Relaxed surfaces of ScTi4N6 (C2/m)

Miller indices refer to the conventional cell with roughly a = 5.2 Å, b = 9.0 Å, c = 5.2 Å, beta = 109.5°. A slab's termination, or an adsorbate's site, needn't be the most stable one. Unless it was free, the lattice is the bulk crystal's, which may come from another functional.

A (131) slab (30 N, 5 Sc and 20 Ti atoms), relaxed in r2SCAN:
55
Lattice="6.7077 0 0 2.647 8.0601 0 0 0 23.6376" pbc="T T F"
N 2.848 1.24 7.316
Sc 0.789 1.98 7.528
N 4.301 5.261 7.532
N 5.381 2.642 7.583
Ti 6.212 4.803 7.641
N 0.164 0 7.669
Ti 4.642 0.633 7.686
Ti 3.463 3.429 7.684
N 1.458 3.941 7.657
N 6.655 6.751 7.659
Ti 4.694 7.365 7.7
N 4.827 0.621 9.617
N 3.425 3.383 9.616
N 6.177 4.691 9.552
N 4.706 7.364 9.64
Ti 2.761 8.035 9.622
N 7.338 2.042 9.718
Ti 5.405 2.657 9.711
Ti 1.407 4.015 9.672
Ti 6.788 6.708 9.737
Sc 4.095 5.373 9.763
N 1.988 6.048 9.856
Ti 0.717 1.991 11.748
N 1.472 3.957 11.745
N 2.751 8.056 11.725
Sc 4.732 0.668 11.819
N 5.402 2.668 11.79
Ti 3.403 3.313 11.782
N 6.709 6.729 11.847
N 2.653 1.341 11.912
N 3.932 5.44 11.892
Ti 2.001 6.083 11.856
Ti 4.686 7.406 11.889
N 3.416 3.349 13.782
Ti 5.324 2.689 13.901
Sc 8.017 4.024 13.874
Ti 6.707 6.74 13.926
N 4.773 7.354 13.919
N 4.638 0.716 14.02
Ti 2.643 1.362 14.015
N 0.698 2.032 13.998
Ti 3.997 5.382 13.966
N 1.979 6.014 14.021
N 5.935 4.706 14.085
Ti 0.71 2.032 15.938
Ti 4.822 0.704 15.951
N 2.593 1.337 15.968
N 5.457 2.646 15.979
Ti 5.9 4.594 15.996
N 3.946 5.456 15.981
Ti 8.648 5.968 15.953
N 7.811 4.136 16.106
N 6.73 6.755 16.055
Sc 4.614 7.417 16.11
N 6.616 0.097 16.322
